Relaxed structures from a DFT study of interstitial O near the interface of amorphous Al2O3 on amorphous InGaZn4O7

They can include metastable forms and reference structures, such as a clean host or a free molecule. Learned potentials proposed many of the starting structures, and made any amorphous part.

A periodic cell (Al104Ga22In22O311Zn88), relaxed in HSE06:
547
Lattice="11 11 0 -11 11 0 0 0 25.5228" pbc="T T T"
Al 3.623 12.349 0.03
Al -7.344 12.374 0.008
Zn 3.569 15.406 0.029
Zn 3.413 4.449 0.087
Zn 0.579 1.355 0.215
O -2.449 7.771 0.163
Zn 0.55 12.35 0.18
O 5.52 14.896 0.162
O -2.473 18.706 0.168
Al -0.311 4.599 0.339
Al -0.318 15.586 0.316
Zn 2.193 7.045 0.417
Zn -0.501 7.923 0.4
Zn 5.089 8.623 0.379
Zn -5.91 8.689 0.364
Zn 2.223 18.007 0.387
Zn -0.503 18.888 0.404
Ga 6.648 11.484 0.501
Ga -4.342 11.553 0.464
O 7.001 9.712 0.571
O -3.989 9.767 0.558
O -5.643 15.269 0.608
In -3.499 16.765 0.608
In -3.431 5.84 0.656
O -7.801 8.867 0.769
O 3.201 8.87 0.774
O -4.995 7.23 1.403
O 6.006 7.176 1.433
Zn -2.396 13.339 1.388
Zn 8.619 13.291 1.419
O 2.996 16.625 1.416
O 2.938 5.675 1.481
O -7.027 12.861 1.685
O 3.96 12.868 1.687
O -0.56 1.571 1.837
O -0.57 12.576 1.817
O -3.23 3.981 2.052
O -0.15 4.5 2.125
O 0.846 7.646 2.094
In 7.745 8.426 2.108
In -3.269 8.477 2.096
O -4.117 12.387 2.09
O 6.865 12.359 2.102
O -3.235 15.021 2.069
O -0.128 15.483 2.095
O 0.874 18.605 2.072
In 5.721 14.203 2.254
Zn -6.538 6.542 2.364
Zn 4.463 6.498 2.42
In -5.285 14.184 2.447
O -2.367 6.602 2.542
Zn 1.314 5.74 2.607
Zn -8.648 8.921 2.614
Zn 2.376 8.928 2.616
Zn 1.36 16.703 2.565
O -2.254 17.638 2.615
Zn -0.307 10.921 2.784
Zn 10.733 10.907 2.817
O -1.48 9.377 2.949
O -1.478 20.392 2.932
O -9.312 10.712 3.006
O 1.669 10.706 3.043
Ga -7.94 11.978 3.04
Ga 3.054 11.981 3.043
Zn 0.329 13.81 3.148
Zn 0.331 2.811 3.167
O 4.881 15.893 3.297
O 4.79 4.877 3.434
Zn -0.526 7.724 3.545
Zn -0.546 18.687 3.501
In -2.08 4.839 3.627
O -7.212 7.926 3.614
O 3.784 7.925 3.629
O -4.049 9.587 3.645
O 6.941 9.562 3.626
In -2.063 15.844 3.654
O 2.184 2.475 3.794
O -6.586 11.04 3.841
O 4.386 11.023 3.844
Zn -4.649 11.613 3.843
Zn 6.294 11.637 3.846
O 2.177 13.463 3.79
Zn -5.738 8.965 4.441
O -5.348 13.488 4.428
O 5.533 13.551 4.352
O 1.955 16.463 4.441
O 1.889 5.513 4.486
Zn 5.29 8.927 4.458
Ga -2.354 10.005 4.604
Ga 8.628 10.001 4.577
In 3.449 14.871 4.617
O -0.806 3.417 4.689
In 3.316 3.917 4.749
O -0.79 14.413 4.678
Zn -5.245 5.732 4.833
O -0.726 11.17 4.78
O 10.267 11.16 4.796
O 0.904 19.376 4.828
Zn 5.711 5.716 4.925
O 0.906 8.409 4.874
O -1.071 6.331 5.018
Zn 2.591 7.352 5.092
Zn 1.037 10.359 5.137
O -1.039 17.296 5.082
Zn 2.593 18.32 5.065
O -3.428 5.017 5.281
Zn -10.023 10.307 5.283
O 7.656 11.415 5.342
O -3.438 16.028 5.293
O -3.314 11.402 5.391
O -4.651 7.38 5.563
O 6.329 7.371 5.599
Zn -6.717 11.518 5.717
Zn 4.247 11.474 5.73
In 0.392 15.827 5.747
In 0.321 4.854 5.766
O -2.077 8.639 5.801
O -2.088 19.625 5.77
Ga -2.878 6.868 5.912
Zn 9.405 12.53 5.941
Ga -2.888 17.863 5.921
Zn -1.586 12.521 5.964
O 4.637 15.649 6.079
O 5.071 9.747 6.203
O -5.946 9.75 6.208
O 2.394 11.22 6.215
O -8.575 11.253 6.194
In -4.532 14.224 6.225
In 6.439 14.224 6.176
O -6.38 15.593 6.156
In -0.259 7.969 6.61
In -0.264 18.919 6.571
O 1.792 3.604 6.66
O 1.8 14.584 6.689
O 3.24 18.729 6.837
O 3.238 7.732 6.862
Zn -4.381 10.796 6.926
Zn 6.623 10.807 6.906
Zn 1.517 1.666 7.04
O 5.364 12.462 7.02
Zn 1.515 12.662 7.05
O -5.613 12.457 7.052
O 8.179 13.452 7.141
Zn -5.668 8.13 7.229
O -2.794 13.462 7.173
Zn 5.319 8.152 7.267
O 0.539 6.177 7.43
Zn -8.182 9.605 7.414
O 0.568 17.166 7.435
O 0.74 20.498 7.408
Zn 2.756 9.593 7.465
O -0.299 1.474 7.599
O 0.748 9.442 7.564
O -0.299 12.465 7.617
O -2.281 6.906 7.737
O -2.274 17.917 7.743
Zn 4.692 5.11 8.032
Zn 4.679 16.118 7.968
O -4.727 15.049 8.229
O 6.25 15.044 8.185
Zn 2.331 17.797 8.237
Zn 2.315 6.801 8.252
O 6.753 9.648 8.447
Ga 1.965 3.844 8.527
O -5.406 6.757 8.54
O -4.247 9.633 8.457
Ga 1.973 14.839 8.54
Zn -1.303 2.859 8.55
O 5.597 6.763 8.561
Zn -6.761 12.19 8.593
Zn 4.236 12.185 8.584
Zn -1.284 13.866 8.571
Zn 0.048 21.819 8.633
Zn 0.038 10.834 8.673
Zn -3.698 5.632 8.833
Zn -3.994 13.365 8.829
Zn 6.988 13.371 8.802
O -7.165 10.309 8.928
O 3.835 10.304 8.935
O -8.445 13.13 8.887
O 2.56 13.123 8.909
Zn -3.679 16.642 8.859
Zn -0.767 5.731 8.97
Zn -0.743 16.731 8.967
O 3.099 5.129 9.131
In -2.673 8.517 9.146
In 8.319 8.523 9.142
O 3.119 16.127 9.123
O -2.219 4.468 9.345
O 0.388 4.014 9.414
O 0.401 15.012 9.438
O -2.199 15.479 9.365
O -1.503 10.13 9.715
O 9.513 10.125 9.687
O 2.372 7.733 9.883
O -5.313 12.407 9.949
O 5.685 12.406 9.938
O 2.359 18.745 9.859
Zn -5.296 10.245 10.101
Zn 5.699 10.246 10.1
O -2.43 13.049 10.099
O 8.557 13.043 10.075
O -9.824 10.963 10.244
O -0.545 7.126 10.286
O 1.172 10.972 10.279
O -0.537 18.128 10.286
O -3.462 7.095 10.42
Zn -5.47 7.28 10.402
Zn 5.531 7.283 10.421
O -3.457 18.103 10.429
In -8.148 9.614 10.69
In 2.848 9.615 10.704
Ga -2.434 11.379 10.843
Ga 8.574 11.371 10.816
In -8.856 12.689 10.975
In 2.147 12.695 10.993
Ga -2.58 3.676 11.11
Ga 1.093 7.265 11.08
Ga -2.571 14.687 11.126
Ga 1.103 18.264 11.075
O -6.236 8.846 11.245
Zn 3.478 16.105 11.236
Zn 3.468 5.104 11.252
O 4.764 8.852 11.257
Zn 0.403 4.399 11.384
Zn -0.218 9.973 11.415
O -3.827 10.398 11.385
O 7.191 10.376 11.361
Ga -5.594 13.477 11.406
Ga 5.404 13.468 11.402
O -4.39 14.895 11.375
O 6.604 14.889 11.363
Zn 0.409 15.406 11.402
Zn -0.21 20.969 11.398
O -7.299 14.179 11.488
O 3.706 14.182 11.509
Zn -2.018 6.96 11.738
Zn -2.006 17.962 11.738
O -1.403 4.928 11.845
O -7.526 11.316 11.826
O 3.484 11.318 11.829
O -6.051 6.145 11.95
O -1.396 15.939 11.864
O 4.946 6.142 11.959
O 1.207 19.818 12.049
O 1.703 5.766 12.059
O 1.198 8.816 12.056
O 1.717 16.772 12.061
O 0.731 2.656 12.152
O -1.208 11.429 12.191
O 9.802 11.431 12.16
O 0.733 13.661 12.169
O -1.592 8.656 12.659
O -1.585 19.658 12.659
Zn -4.529 5.297 12.783
Zn -4.528 16.302 12.795
O -2.538 2.63 12.892
O -2.533 13.641 12.904
Zn -6.262 7.855 12.984
Zn 4.732 7.852 12.991
Zn -3.25 9.588 13.035
Zn 7.75 9.585 13.029
Ga -0.808 1.974 13.122
O -5.373 12.637 13.143
O 5.632 12.628 13.139
Ga -0.806 12.98 13.137
Al -6.885 11.537 13.423
Al 4.117 11.536 13.429
O -2.999 6.238 13.613
O -2.998 17.243 13.625
Zn 0.022 8.586 13.705
Zn 0.032 19.583 13.699
Zn -1.333 5.282 13.796
Zn -1.331 16.291 13.814
O 3.005 7.537 13.884
O 3.016 18.541 13.889
Al 2.005 6.072 14.032
Al 2.018 17.078 14.039
Zn 1.568 2.693 14.146
O -4.653 8.33 14.11
O 6.344 8.331 14.109
Ga -3.881 13.422 14.124
Ga 7.119 13.416 14.119
Zn -6.685 14.25 14.099
Zn 4.314 14.256 14.085
O 2.733 4.431 14.227
O 0.219 6.673 14.228
Zn 1.572 13.699 14.159
O 2.736 15.437 14.24
O 0.235 17.675 14.246
O -6.767 9.991 14.344
O 4.227 9.988 14.349
O -7.814 12.662 14.296
O 3.191 12.666 14.297
O 6.191 15.064 14.342
O 0.195 1.246 14.421
O -0.457 3.735 14.393
O 0.2 12.257 14.437
O -0.453 14.744 14.407
O -4.81 15.066 14.35
O -3.782 10.643 14.618
O 7.216 10.639 14.615
O 1.246 20.633 14.848
O 1.243 9.635 14.853
Al -3.427 7.316 14.974
Al -8.137 8.927 14.952
Al 2.857 8.92 14.951
Al -3.434 18.319 14.983
Al -5.204 9.766 15.259
Al 5.793 9.764 15.258
Al -10.631 11.003 15.562
Al 0.374 11.009 15.572
O -1.952 7.828 15.839
O -3.197 12.89 15.776
O 7.798 12.884 15.773
O -1.968 18.83 15.859
O 4.343 5.689 16.002
O 1.814 6.005 15.976
Al 0.182 6.711 16.05
O -1.28 10.426 15.967
O 9.716 10.422 15.965
Al -2.869 11.183 15.989
Al 8.128 11.177 15.99
O 4.356 16.695 16.011
O 1.839 17.017 15.998
Al -0.236 3.778 16.11
Al 2.957 4.443 16.137
Al -0.228 14.783 16.122
Al 2.974 15.443 16.149
Al -5.105 15.777 16.064
Al 5.901 15.776 16.059
Al 0.205 17.713 16.068
O -4.173 6.372 16.235
O -6.406 14.245 16.17
O 4.597 14.247 16.167
O -4.196 17.377 16.232
O 1.496 3.257 16.256
O 1.504 14.266 16.269
O -0.9 5.42 16.585
O -7.813 8.421 16.597
O 3.183 8.401 16.591
O -5.663 11.162 16.559
O 5.335 11.162 16.562
O -0.883 16.427 16.601
O -4.633 8.898 16.702
O 6.358 8.897 16.703
O -3.604 4.155 16.977
Al -1.266 8.963 16.965
O -3.599 15.161 16.985
Al -1.268 19.966 16.975
O 0.332 8.185 17.067
O -10.094 11.539 17.064
O 0.91 11.552 17.073
Al -6.157 12.779 17.115
Al 4.849 12.784 17.115
O 0.335 19.194 17.074
O -1.149 2.876 17.241
O -1.148 13.888 17.253
Al 3.512 6.495 17.396
Al 3.512 17.499 17.404
Al 1.621 1.998 17.524
Al -2.456 5.368 17.536
Al 1.628 13.008 17.538
Al -3.036 13.538 17.53
Al 7.967 13.538 17.523
Al -2.439 16.36 17.551
O -3.259 11.007 17.729
O 7.739 10.999 17.732
Al -4.574 7.458 17.796
Al 6.423 7.451 17.791
Al 1.921 8.641 17.831
Al 1.925 19.657 17.834
O 3.057 4.737 17.915
O -7.715 12.521 17.933
O 3.294 12.534 17.942
O 3.079 15.735 17.93
Al -4.914 10.242 17.978
Al 6.084 10.238 17.979
O -4.83 13.337 18.209
O 6.176 13.334 18.209
O -5.974 6.564 18.434
O 5.023 6.553 18.428
O -3.216 6.597 18.569
O 2.42 7.187 18.62
O -3.219 17.59 18.566
O 2.422 18.201 18.627
O -1.519 9.42 18.663
O -1.51 20.433 18.675
O -8.789 10.038 18.847
O 2.229 10.027 18.828
O 1.091 2.943 18.913
O 1.103 13.949 18.93
Al -0.802 3.071 19.095
O -1.832 4.57 19.089
O -5.005 8.819 19.079
O 5.989 8.813 19.079
O -2.204 12.894 19.087
O 8.793 12.894 19.083
Al -0.798 14.071 19.104
O -1.824 15.575 19.108
Al -2.052 11.132 19.231
Al 8.939 11.136 19.24
Al 3.335 11.333 19.24
O -5.914 11.123 19.319
O 5.093 11.123 19.326
Al -7.672 11.338 19.25
Al 2.492 4.189 19.457
Al 2.531 15.192 19.482
Al -5.277 14.1 19.715
Al 5.751 14.098 19.721
Al -0.986 8.491 20.05
O -4.539 4.693 20.053
O 1.134 5.284 20.074
Al -2.81 5.62 20.148
Al -5.796 5.936 20.074
Al 5.187 5.93 20.069
O 0.74 8.403 20.13
O -7.082 14.111 20.057
O 3.957 14.112 20.095
O -4.553 15.688 20.059
O 1.158 16.294 20.07
Al -0.989 19.513 20.072
O -0.307 11.239 20.231
Al -2.814 16.631 20.151
O 0.736 19.414 20.164
Al 2.038 6.951 20.327
O 10.673 11.248 20.267
Al 2.043 17.963 20.335
Al -9.818 10.15 20.429
Al 1.193 10.134 20.406
O -1.655 6.985 20.461
O -3.242 10.8 20.544
O -1.672 18.009 20.462
O 3.558 5.594 20.613
Al -5.944 8.646 20.568
Al 5.051 8.639 20.57
O 7.76 10.811 20.563
O 3.587 16.579 20.633
O -8.55 11.426 20.796
O 2.453 11.416 20.775
O -0.465 3.017 20.935
Al -4.89 11.349 20.852
Al 6.106 11.343 20.859
O -0.453 14.013 20.942
O -7.671 8.334 20.974
O 3.32 8.339 20.973
O -5.146 13.061 21.133
O 5.908 13.066 21.144
O 5.858 7.148 21.185
O -5.133 7.159 21.186
Al 0.577 4.342 21.421
Al 0.606 15.336 21.404
O -1.465 9.172 21.629
Al -0.22 12.4 21.643
Al -0.255 1.42 21.672
O -5.695 9.994 21.656
O 5.313 9.979 21.663
O -1.486 20.186 21.654
Al -6.825 13.627 21.799
Al 4.255 13.638 21.84
O 2.21 3.74 22.031
O -2.615 5.543 22.021
O 2.223 14.746 22.029
O -2.606 16.553 22.021
O 1.838 6.644 22.13
O 1.859 17.643 22.134
Al -1.961 7.291 22.183
Al -2.588 10.456 22.204
Al 8.406 10.487 22.234
Al -1.968 18.299 22.19
O 0.957 10.073 22.341
O -10.062 10.094 22.368
Al 3.289 5.341 22.48
O -1.709 12.058 22.498
O 9.241 12.12 22.537
Al 3.304 16.335 22.5
Al -8.657 11.323 22.595
Al 2.363 11.319 22.565
Al -8.001 8.063 22.745
Al 2.98 8.068 22.741
O -6.276 15.098 22.682
O 3.97 12.146 22.759
O -7.061 12.166 22.784
O 4.73 15.08 22.812
O 1.064 1.633 22.933
O 1.09 12.616 22.915
O -0.165 15.811 22.936
O -0.201 4.795 22.961
O -3.357 7.935 22.995
O 7.629 7.899 23.023
O -4.138 11.325 22.979
O 6.843 11.319 23.001
O 4.209 6.823 23.146
Al -5.01 7.214 23.077
Al 5.968 7.196 23.076
O -6.769 6.821 23.156
O -3.29 14.323 23.198
Al -2.037 4.584 23.342
O -0.553 7.488 23.266
Al -0.377 9.308 23.35
Al -1.956 15.561 23.29
O -0.55 18.489 23.263
Al -5.924 10.566 23.376
Al 5.074 10.563 23.382
O 7.567 14.376 23.406
Al -0.383 20.305 23.372
O -7.735 9.84 23.467
O 3.262 9.85 23.476
Al -3.016 12.618 23.526
Al 7.903 12.656 23.555
Al 0.848 17.361 23.643
Al 0.835 6.359 23.652
Al -4.826 15.148 23.673
Al 1.65 3.268 23.766
Al 1.662 14.266 23.758
O -2.03 9.931 23.876
O 8.956 9.923 23.899
Al 6.051 15.217 24
O 2.268 5.095 24.057
O 5.752 8.845 24.092
O -5.233 8.866 24.077
O 2.291 16.086 24.069
O -4.446 5.876 24.206
O 1.952 7.869 24.218
O -4.497 16.789 24.153
O 1.954 18.867 24.213
Al -3.306 8.9 24.542
Al 7.689 8.866 24.554
O 3.026 13.74 24.756
O -7.955 13.786 24.764
Al -8.875 9.582 24.988
Al 2.123 9.586 24.987
O 0.422 3.183 25.118
O -1.918 4.752 25.121
O 0.304 9.542 25.059
O -5.949 11.377 25.072
O 5.05 11.405 25.079
O 0.393 14.169 25.069
O -1.931 15.722 25.084
O 0.302 20.527 25.079
O -2.9 12.446 25.247
O -5.085 14.271 25.224
O 8.019 12.463 25.276
O 0.348 6.165 25.421
O -8.809 11.351 25.433
O 0.344 17.148 25.399
O 2.172 11.33 25.494
